Relaxed structures from a DFT study of these cases:
- a full inhibitor layer of methanesulfonic acid (bound by MeSO3H → CH3SO3* + ½ H2) on bare Ru(0001)
- an inhibitor layer of methanesulfonic acid (bound by MeSO3H → CH3SO3* + ½ H2) on bare Ru(0001)

They can include metastable forms and reference structures, such as a clean host or a free molecule. Learned potentials proposed many of the starting structures, and made any amorphous part.

A slab (C8H24O24Ru100S8), relaxed in r2SCAN+rVV10 with the first 50 atoms held:
164
Lattice="13.485 0 0 -6.7425 11.6784 0 0 0 25" pbc="T T F"
Ru 0 1.557 6
Ru 2.697 1.557 6
Ru 5.394 1.557 6
Ru 8.091 1.557 6
Ru 10.788 1.557 6
Ru -1.349 3.893 6
Ru 1.348 3.893 6
Ru 4.045 3.893 6
Ru 6.742 3.893 6
Ru 9.439 3.893 6
Ru -2.697 6.229 6
Ru 0 6.229 6
Ru 2.697 6.229 6
Ru 5.394 6.229 6
Ru 8.091 6.229 6
Ru -4.046 8.564 6
Ru -1.349 8.564 6
Ru 1.348 8.564 6
Ru 4.045 8.564 6
Ru 6.742 8.564 6
Ru -5.394 10.9 6
Ru -2.697 10.9 6
Ru 0 10.9 6
Ru 2.697 10.9 6
Ru 5.394 10.9 6
Ru 1.348 0.779 8.126
Ru 4.045 0.779 8.126
Ru 6.742 0.779 8.126
Ru 9.439 0.779 8.126
Ru 12.136 0.779 8.126
Ru 0 3.114 8.126
Ru 2.697 3.114 8.126
Ru 5.394 3.114 8.126
Ru 8.091 3.114 8.126
Ru 10.788 3.114 8.126
Ru -1.349 5.45 8.126
Ru 1.348 5.45 8.126
Ru 4.045 5.45 8.126
Ru 6.742 5.45 8.126
Ru 9.439 5.45 8.126
Ru -2.697 7.786 8.126
Ru 0 7.786 8.126
Ru 2.697 7.786 8.126
Ru 5.394 7.786 8.126
Ru 8.091 7.786 8.126
Ru -4.046 10.121 8.126
Ru -1.349 10.121 8.126
Ru 1.348 10.121 8.126
Ru 4.045 10.121 8.126
Ru 6.742 10.121 8.126
Ru 0.005 1.555 10.262
Ru 2.7 1.553 10.259
Ru 5.394 1.555 10.265
Ru 8.095 1.553 10.261
Ru 10.786 1.555 10.262
Ru -1.347 3.895 10.262
Ru 1.35 3.891 10.253
Ru 4.047 3.892 10.259
Ru 6.744 3.893 10.261
Ru 9.442 3.894 10.253
Ru -2.694 6.231 10.259
Ru -0.004 6.228 10.261
Ru 2.699 6.227 10.261
Ru 5.395 6.228 10.258
Ru 8.092 6.229 10.259
Ru -4.042 8.563 10.265
Ru -1.351 8.57 10.255
Ru 1.349 8.565 10.265
Ru 4.046 8.563 10.258
Ru 6.742 8.563 10.261
Ru -5.391 10.903 10.261
Ru -2.689 10.899 10.255
Ru -0.003 10.894 10.255
Ru 2.694 10.9 10.259
Ru 5.394 10.899 10.253
Ru 1.352 0.778 12.299
Ru 4.064 0.758 12.3
Ru 6.734 0.759 12.295
Ru 9.442 0.777 12.299
Ru 12.146 0.771 12.285
Ru 0.004 3.122 12.286
Ru 2.701 3.122 12.284
Ru 5.397 3.115 12.292
Ru 8.104 3.115 12.281
Ru 10.782 3.11 12.286
Ru -1.346 5.448 12.298
Ru 1.348 5.439 12.281
Ru 4.046 5.438 12.29
Ru 9.433 5.446 12.284
Ru 6.755 5.452 12.29
Ru -2.686 7.806 12.299
Ru -0.009 7.803 12.294
Ru 2.701 7.782 12.292
Ru 5.388 7.792 12.29
Ru 8.091 7.785 12.292
Ru -4.022 10.12 12.294
Ru -1.346 10.12 12.269
Ru 1.326 10.117 12.3
Ru 4.054 10.113 12.283
Ru 6.738 10.127 12.282
O 8.017 3.027 14.442
O 1.318 5.558 14.444
O 3.936 10.144 14.45
O 6.86 10.094 14.444
O 9.473 0.607 14.521
O 3.935 0.841 14.496
O 1.486 0.885 14.522
O 6.741 0.911 14.491
O 12.198 0.914 14.468
O 2.733 3.002 14.452
O 10.882 2.993 14.468
O -0.144 3.093 14.471
O 5.56 3.055 14.506
O -1.506 5.509 14.524
O 4.198 5.466 14.478
O 9.523 5.531 14.451
O 6.656 5.569 14.479
O 5.338 7.646 14.479
O -2.692 7.652 14.493
O 0.12 7.721 14.484
O 2.568 7.673 14.511
O 8.065 7.953 14.51
O -4.154 10.048 14.486
O 1.465 10.188 14.499
S -1.345 2.333 14.849
S 2.727 1.592 14.87
S 6.79 2.333 14.861
S -2.738 6.231 14.87
S 5.397 6.227 14.858
S 1.326 6.968 14.861
S -5.409 9.38 14.861
S 2.721 10.857 14.869
C 2.766 1.672 16.634
C 12.137 2.331 16.617
C 6.876 2.354 16.625
C -2.831 6.229 16.634
C 5.397 6.226 16.626
C 1.285 6.888 16.625
C 8.023 9.452 16.626
C 2.779 10.785 16.633
H 7.791 1.837 16.908
H 11.168 1.962 16.948
H 3.629 2.275 16.908
H 6.919 3.394 16.94
H 0.402 6.313 16.896
H -3.79 6.668 16.903
H 2.811 9.733 16.911
H -5.501 10.504 16.901
H 2.857 0.661 17.025
H -0.545 1.677 16.952
H 6.001 1.844 17.023
H 1.849 2.154 16.968
H -1.185 3.354 16.952
H -2.781 5.196 16.972
H 5.244 5.202 16.959
H 2.185 6.374 16.957
H 6.36 6.607 16.96
H -2.007 6.823 17.025
H 4.585 6.871 16.96
H 1.228 7.901 17.018
H 7.119 8.943 16.952
H -4.565 8.979 17.02
H 1.888 11.265 17.032
H 3.689 11.287 16.956
